Relaxed structures: Pnma CaTiO3(010) on Pm-3m K3OI(100)

1 cell of CaTiO3(010) on 1 of K3OI(100), with [100] along [010]; the film is strained by −1.9% and −3.4% in the plane and +2.1% along its normal. The learned potential PET-MAD placed the film on the substrate, for up to three pairs of terminations. DFT then relaxed up to 6 Å on each side of the interface, with the rest of the substrate held and the rest of the film rigid, and the same atoms of each slab alone.

The interface (10 Ca, 4 I, 12 K, 34 O and 10 Ti atoms), relaxed in r2SCAN+rVV10:
70
Lattice="5.2581 0 0 0 5.2581 0 0 0 51.2" pbc="T T F"
I 5.254 0.002 6.747
K 2.632 2.629 6.657
K 2.624 0.001 9.246
K 0.012 2.636 9.242
O 2.634 2.631 9.184
I 0 0 11.84
K 2.629 2.629 11.84
K 2.629 0 14.469
K 0 2.629 14.469
O 2.629 2.629 14.469
I 0 0 17.098
K 2.629 2.629 17.098
K 2.629 0 19.727
K 0 2.629 19.727
O 2.629 2.629 19.727
K 2.651 2.63 22.32
I 5.245 5.255 22.29
K 2.506 0.026 24.911
O 2.712 2.557 24.948
K 0.054 2.63 25.024
O 3.896 4.312 26.686
Ti 2.748 2.762 26.775
O 1.222 3.94 26.804
O 1.537 1.286 27.215
Ti 0.086 0.059 27.295
O 4.205 1.621 27.284
Ca 2.842 0.196 28.944
Ca 0.289 2.687 28.962
O 2.647 3.143 29.015
O 5.247 4.995 29.048
O 1.642 1.198 30.636
O 4.297 1.723 30.663
Ti 2.706 2.795 30.871
Ti 0.063 0.161 31.052
O 1.134 3.845 31.247
O 3.765 4.366 31.251
Ca 2.512 0.126 32.903
O 0.164 0.526 32.905
O 2.787 2.416 32.904
Ca 5.139 2.821 32.904
O 1.138 3.851 34.562
O 3.768 4.357 34.56
Ti 0.076 0.162 34.848
Ti 2.705 2.792 34.848
O 1.638 1.227 35.139
O 4.269 1.73 35.136
Ca 2.897 0.201 36.793
Ca 0.27 2.76 36.793
O 2.621 3.167 36.794
O 5.246 5.056 36.794
O 1.639 1.226 38.451
O 4.27 1.729 38.451
Ti 0.076 0.161 38.738
Ti 2.705 2.792 38.738
O 1.139 3.852 39.026
O 3.771 4.355 39.031
Ca 2.518 0.147 40.654
O 0.153 0.503 40.664
O 2.78 2.45 40.664
Ca 5.146 2.806 40.655
O 1.086 3.811 42.396
O 3.715 4.4 42.397
Ti 0.086 0.171 42.651
Ti 2.714 2.782 42.652
O 1.68 1.177 42.833
O 4.309 1.775 42.834
Ca 2.882 0.078 44.397
Ca 0.252 2.874 44.399
O 2.609 3.047 44.562
O 5.239 5.166 44.563

The strained slab of Pnma CaTiO3(010) alone (10 Ca, 30 O and 10 Ti atoms), relaxed in r2SCAN+rVV10:
50
Lattice="5.2581 0 0 0 5.2581 0 0 0 32" pbc="T T F"
O 1.144 3.857 7.121
O 3.773 4.338 7.12
Ti 0.141 0.057 7.508
Ti 2.77 2.882 7.508
O 1.515 1.308 7.68
O 4.145 1.629 7.68
Ca 2.887 0.248 9.228
Ca 0.258 2.69 9.229
O 2.641 3.195 9.345
O 0.011 5.001 9.345
O 1.658 1.213 10.974
O 4.287 1.723 10.976
Ti 0.065 0.157 11.293
Ti 2.693 2.782 11.294
O 1.162 3.853 11.59
O 3.792 4.341 11.592
Ca 2.516 0.123 13.211
O 0.168 0.523 13.212
O 2.791 2.413 13.212
Ca 5.143 2.818 13.211
O 1.142 3.848 14.87
O 3.773 4.354 14.867
Ti 0.08 0.159 15.155
Ti 2.709 2.789 15.156
O 1.643 1.224 15.447
O 4.274 1.727 15.443
Ca 2.901 0.198 17.101
Ca 0.275 2.757 17.1
O 2.625 3.164 17.102
O 5.25 5.052 17.101
O 1.643 1.223 18.758
O 4.274 1.726 18.759
Ti 0.08 0.158 19.045
Ti 2.709 2.789 19.045
O 1.143 3.849 19.334
O 3.775 4.353 19.338
Ca 2.523 0.144 20.962
O 0.157 0.5 20.971
O 2.784 2.447 20.971
Ca 5.151 2.803 20.962
O 1.09 3.807 22.704
O 3.719 4.397 22.704
Ti 0.09 0.168 22.958
Ti 2.718 2.779 22.959
O 1.685 1.174 23.141
O 4.313 1.772 23.142
Ca 2.886 0.075 24.704
Ca 0.256 2.871 24.707
O 2.613 3.045 24.87
O 5.243 5.163 24.87

The interface (10 Ca, 4 I, 12 K, 34 O and 10 Ti atoms), relaxed in r2SCAN+rVV10:
70
Lattice="5.2581 0 0 0 5.2581 0 0 0 51.84" pbc="T T F"
K 2.632 2.629 6.694
I 5.254 0.002 6.784
O 2.634 2.631 9.221
K 2.624 0.001 9.283
K 0.012 2.636 9.279
I 0 0 11.877
K 2.629 2.629 11.877
K 2.629 0 14.506
K 0 2.629 14.506
O 2.629 2.629 14.506
I 0 0 17.135
K 2.629 2.629 17.135
K 2.629 0 19.764
K 0 2.629 19.764
O 2.629 2.629 19.764
I 0.012 0.015 22.336
K 2.639 2.632 22.387
K 2.655 0.018 24.89
K 0.017 2.703 24.896
O 2.638 2.623 25.035
Ca 2.682 2.808 27.344
O 5.124 3.075 27.393
O 2.45 5.192 27.403
Ca 0.095 0.083 27.718
O 1.518 1.78 29.116
O 4.147 1.205 29.178
Ti 2.558 0.171 29.338
Ti 5.183 2.78 29.334
O 3.593 3.853 29.567
O 0.946 4.407 29.623
Ca 4.985 0.155 31.341
O 2.62 0.522 31.312
O 5.254 2.463 31.308
Ca 2.364 2.831 31.299
O 3.611 3.864 32.959
O 0.984 4.371 32.957
Ti 2.55 0.176 33.244
Ti 5.178 2.805 33.245
O 4.112 1.24 33.536
O 1.485 1.744 33.532
Ca 0.113 0.214 35.19
Ca 2.744 2.773 35.19
O 5.094 3.181 35.191
O 2.462 5.069 35.191
O 4.113 1.24 36.848
O 1.485 1.742 36.848
Ti 2.55 0.175 37.134
Ti 5.178 2.805 37.134
O 3.613 3.865 37.423
O 0.986 4.369 37.428
Ca 4.985 0.14 39.079
O 2.638 0.54 39.081
O 0.003 2.429 39.081
Ca 2.354 2.835 39.08
O 3.632 3.872 40.704
O 1.004 4.356 40.701
Ti 2.535 0.176 40.987
Ti 5.163 2.796 40.987
O 4.125 1.23 41.309
O 1.496 1.741 41.307
O 5.105 3.203 42.938
O 2.475 5.026 42.936
Ca 0.092 0.262 43.049
Ca 2.72 2.711 43.051
O 3.982 1.321 44.612
O 1.355 1.646 44.613
Ti 2.608 0.075 44.772
Ti 5.238 2.897 44.774
O 3.612 3.871 45.158
O 0.984 4.353 45.165

The strained slab of Pnma CaTiO3(010) alone (10 Ca, 30 O and 10 Ti atoms), relaxed in r2SCAN+rVV10:
50
Lattice="5.2581 0 0 0 5.2581 0 0 0 32" pbc="T T F"
O 5.095 3.066 7.115
O 2.466 5.191 7.115
Ca 0.102 0.103 7.285
Ca 2.731 2.895 7.285
O 4.169 1.194 8.854
O 1.54 1.805 8.855
Ti 2.566 0.196 9.032
Ti 5.195 2.803 9.033
O 3.563 3.83 9.283
O 0.935 4.427 9.284
Ca 4.996 0.166 11.033
O 2.629 0.524 11.015
O 5.256 2.475 11.014
Ca 2.366 2.834 11.033
O 3.617 3.874 12.666
O 0.989 4.38 12.663
Ti 2.555 0.186 12.951
Ti 5.184 2.815 12.951
O 4.117 1.25 13.243
O 1.49 1.753 13.239
Ca 0.118 0.224 14.897
Ca 2.75 2.783 14.896
O 5.1 3.19 14.898
O 2.467 5.079 14.897
O 4.118 1.25 16.554
O 1.491 1.752 16.555
Ti 2.555 0.184 16.841
Ti 5.184 2.815 16.841
O 3.618 3.875 17.13
O 0.992 4.379 17.134
Ca 4.991 0.149 18.786
O 2.643 0.549 18.787
O 0.008 2.439 18.787
Ca 2.36 2.844 18.786
O 3.638 3.882 20.41
O 1.01 4.365 20.408
Ti 2.541 0.186 20.694
Ti 5.168 2.805 20.693
O 4.13 1.24 21.016
O 1.502 1.75 21.014
O 5.11 3.213 22.644
O 2.481 5.035 22.643
Ca 0.097 0.272 22.755
Ca 2.726 2.72 22.757
O 3.988 1.331 24.319
O 1.36 1.655 24.32
Ti 2.613 0.084 24.478
Ti 5.243 2.907 24.48
O 3.617 3.881 24.864
O 0.989 4.362 24.872
